Relaxed crystal structures

Mg2RuO4 (P4122), relaxed in HSE06:
{"group": "P4_122", "cell": {"a": 5.977, "c": 8.529}, "sites": [["Mg", "4a", 0, 0.2465, 0], ["Mg", "4c", 0.2497, 0.2497, 0.375], ["Ru", "4b", 0.5, 0.2463, 0], ["O", "8d", 0.0227, 0.2617, 0.7559], ["O", "8d", 0.2583, 0.4827, 0.987]]}

Na4RuO4 (P-1), relaxed in r2SCAN:
{"group": "P-1", "cell": {"a": 6.042, "b": 6.67, "c": 7.985, "alpha": 84.37, "beta": 68.37, "gamma": 58.35}, "sites": [["Ru", "2i", 0.6774, 0.2052, 0.2329], ["O", "2i", 0.2928, 0.3737, 0.3263], ["O", "2i", 0.7038, 0.4667, 0.1193], ["O", "2i", 0.718, 0.8986, 0.2729], ["O", "2i", 0.9816, 0.1129, 0.2941], ["Na", "2i", 0.2279, 0.6964, 0.1642], ["Na", "2i", 0.8001, 0.7523, -0.0068], ["Na", "2i", 0.816, 0.5277, 0.3655], ["Na", "2i", 0.2529, 0.051, 0.4454]]}
